Relaxed structures from a DFT study of these cases:
- Ag (Fm-3m)
- pseudomorphic Ag on bare cubic TaN(100)

They can include metastable forms and reference structures, such as a clean host or a free molecule. Learned potentials proposed many of the starting structures, and made any amorphous part.

A clean slab (3 N and 3 Ta atoms), relaxed in r2SCAN+rVV10 with the first 2 atoms held:
6
Lattice="3.1022 0 0 0 3.1022 0 0 0 26.5" pbc="T T F"
Ta 0 0 2
N 1.551 1.551 2
N 0 0 4.104
Ta 1.551 1.551 4.264
Ta 0 0 6.26
N 1.551 1.551 6.6

Whole layers (1 Ag, 3 N and 3 Ta atoms), relaxed in r2SCAN+rVV10 with the first 2 atoms held:
7
Lattice="3.1022 0 0 0 3.1022 0 0 0 26.5" pbc="T T F"
Ta 0 0 2
N 1.551 1.551 2
N 0 0 4.099
Ta 1.551 1.551 4.248
Ta 0 0 6.379
N 1.551 1.551 6.449
Ag 1.551 1.551 8.857

Whole layers (1 Ag, 3 N and 3 Ta atoms), relaxed in r2SCAN+rVV10 with the first 2 atoms held:
7
Lattice="3.1022 0 0 0 3.1022 0 0 0 26.5" pbc="T T F"
Ta 0 0 2
N 1.551 1.551 2
N 0 0 4.095
Ta 1.551 1.551 4.261
Ta 0 0 6.358
N 1.551 1.551 6.484
Ag 0 0 9.13

Whole layers (1 Ag, 3 N and 3 Ta atoms), relaxed in r2SCAN+rVV10 with the first 2 atoms held:
7
Lattice="3.1022 0 0 0 3.1022 0 0 0 26.5" pbc="T T F"
Ta 0 0 2
N 1.551 1.551 2
N 0 0 4.098
Ta 1.551 1.551 4.252
Ta 0 0 6.373
N 1.551 1.551 6.459
Ag 0 1.551 8.925

A clean slab (3 N and 3 Ta atoms), relaxed in PBEsol with the first 2 atoms held:
6
Lattice="3.1022 0 0 0 3.1022 0 0 0 26.5" pbc="T T F"
Ta 0 0 2
N 1.551 1.551 2
N 0 0 4.119
Ta 1.551 1.551 4.213
Ta 0 0 6.233
N 1.551 1.551 6.539

Whole layers (1 Ag, 3 N and 3 Ta atoms), relaxed in PBEsol with the first 2 atoms held:
7
Lattice="3.1022 0 0 0 3.1022 0 0 0 26.5" pbc="T T F"
Ta 0 0 2
N 1.551 1.551 2
N 0 0 4.11
Ta 1.551 1.551 4.207
Ta 0 0 6.347
N 1.551 1.551 6.406
Ag 0 1.551 8.858

A clean slab (3 N and 3 Ta atoms), relaxed in rev-vdW-DF2 with the first 2 atoms held:
6
Lattice="3.1022 0 0 0 3.1022 0 0 0 26.5" pbc="T T F"
Ta 0 0 2
N 1.551 1.551 2
N 0 0 4.141
Ta 1.551 1.551 4.255
Ta 0 0 6.296
N 1.551 1.551 6.599

Whole layers (1 Ag, 3 N and 3 Ta atoms), relaxed in rev-vdW-DF2 with the first 2 atoms held:
7
Lattice="3.1022 0 0 0 3.1022 0 0 0 26.5" pbc="T T F"
Ta 0 0 2
N 1.551 1.551 2
N 0 0 4.13
Ta 1.551 1.551 4.244
Ta 0 0 6.401
N 1.551 1.551 6.461
Ag 0 1.551 8.97

A clean slab (3 N and 3 Ta atoms), relaxed in RPBE with the first 2 atoms held:
6
Lattice="3.1022 0 0 0 3.1022 0 0 0 26.5" pbc="T T F"
Ta 0 0 2
N 1.551 1.551 2
N 0 0 4.161
Ta 1.551 1.551 4.31
Ta 0 0 6.359
N 1.551 1.551 6.707

Whole layers (1 Ag, 3 N and 3 Ta atoms), relaxed in RPBE with the first 2 atoms held:
7
Lattice="3.1022 0 0 0 3.1022 0 0 0 26.5" pbc="T T F"
Ta 0 0 2
N 1.551 1.551 2
N 0 0 4.14
Ta 1.551 1.551 4.307
Ta 0 0 6.465
N 1.551 1.551 6.557
Ag 0 1.551 9.15

Whole layers (2 Ag, 3 N and 3 Ta atoms), relaxed in r2SCAN+rVV10 with the first 2 atoms held:
8
Lattice="3.1022 0 0 0 3.1022 0 0 0 26.5" pbc="T T F"
Ta 0 0 2
N 1.551 1.551 2
N 0 0 4.065
Ta 1.551 1.551 4.301
Ta 0 0 6.391
N 1.551 1.551 6.542
Ag 0 1.551 9.018
Ag 1.551 0 10.767

Whole layers (2 Ag, 3 N and 3 Ta atoms), relaxed in r2SCAN+rVV10 with the first 2 atoms held:
8
Lattice="3.1022 0 0 0 3.1022 0 0 0 26.5" pbc="T T F"
Ta 0 0 2
N 1.551 1.551 2
N 0 0 4.056
Ta 1.551 1.551 4.305
Ta 0 0 6.406
N 1.551 1.551 6.55
Ag 0 0 9.226
Ag 1.551 1.551 10.994

Whole layers (2 Ag, 3 N and 3 Ta atoms), relaxed in PBEsol with the first 2 atoms held:
8
Lattice="3.1022 0 0 0 3.1022 0 0 0 26.5" pbc="T T F"
Ta 0 0 2
N 1.551 1.551 2
N 0 0 4.099
Ta 1.551 1.551 4.208
Ta 0 0 6.325
N 1.551 1.551 6.436
Ag 1.551 1.551 8.778
Ag 0 0 10.47

Whole layers (2 Ag, 3 N and 3 Ta atoms), relaxed in rev-vdW-DF2 with the first 2 atoms held:
8
Lattice="3.1022 0 0 0 3.1022 0 0 0 26.5" pbc="T T F"
Ta 0 0 2
N 1.551 1.551 2
N 0 0 4.094
Ta 1.551 1.551 4.275
Ta 0 0 6.398
N 1.551 1.551 6.527
Ag 1.551 1.551 8.928
Ag 0 0 10.707

Whole layers (2 Ag, 3 N and 3 Ta atoms), relaxed in RPBE with the first 2 atoms held:
8
Lattice="3.1022 0 0 0 3.1022 0 0 0 26.5" pbc="T T F"
Ta 0 0 2
N 1.551 1.551 2
N 0 0 4.067
Ta 1.551 1.551 4.419
Ta 0 0 6.569
N 1.551 1.551 6.727
Ag 1.551 1.551 9.215
Ag 0 0 11.113

Whole layers (2 Ag, 3 N and 3 Ta atoms), relaxed in r2SCAN+rVV10 with the first 2 atoms held:
8
Lattice="3.1022 0 0 0 3.1022 0 0 0 26.5" pbc="T T F"
Ta 0 0 2
N 1.551 1.551 2
N 0 0 4.035
Ta 1.551 1.551 4.341
Ta 0 0 6.431
N 1.551 1.551 6.608
Ag 1.551 1.551 8.972
Ag 0 0 10.701

Whole layers (3 Ag, 3 N and 3 Ta atoms), relaxed in PBEsol with the first 2 atoms held:
9
Lattice="3.1022 0 0 0 3.1022 0 0 0 26.5" pbc="T T F"
Ta 0 0 2
N 1.551 1.551 2
N 0 0 4.112
Ta 1.551 1.551 4.196
Ta 0 0 6.336
N 1.551 1.551 6.409
Ag 1.551 1.551 8.734
Ag 0 0 10.485
Ag 1.551 1.551 12.205

Whole layers (3 Ag, 3 N and 3 Ta atoms), relaxed in rev-vdW-DF2 with the first 2 atoms held:
9
Lattice="3.1022 0 0 0 3.1022 0 0 0 26.5" pbc="T T F"
Ta 0 0 2
N 1.551 1.551 2
N 0 0 4.122
Ta 1.551 1.551 4.245
Ta 0 0 6.39
N 1.551 1.551 6.481
Ag 1.551 1.551 8.872
Ag 0 0 10.695
Ag 1.551 1.551 12.502

Whole layers (3 Ag, 3 N and 3 Ta atoms), relaxed in RPBE with the first 2 atoms held:
9
Lattice="3.1022 0 0 0 3.1022 0 0 0 26.5" pbc="T T F"
Ta 0 0 2
N 1.551 1.551 2
N 0 0 4.111
Ta 1.551 1.551 4.346
Ta 0 0 6.485
N 1.551 1.551 6.625
Ag 1.551 1.551 9.124
Ag 0 0 11.081
Ag 1.551 1.551 13.014

Whole layers (3 Ag, 3 N and 3 Ta atoms), relaxed in r2SCAN+rVV10 with the first 2 atoms held:
9
Lattice="3.1022 0 0 0 3.1022 0 0 0 26.5" pbc="T T F"
Ta 0 0 2
N 1.551 1.551 2
N 0 0 4.087
Ta 1.551 1.551 4.262
Ta 0 0 6.357
N 1.551 1.551 6.49
Ag 1.551 1.551 8.856
Ag 0 0 10.634
Ag 1.551 1.551 12.395
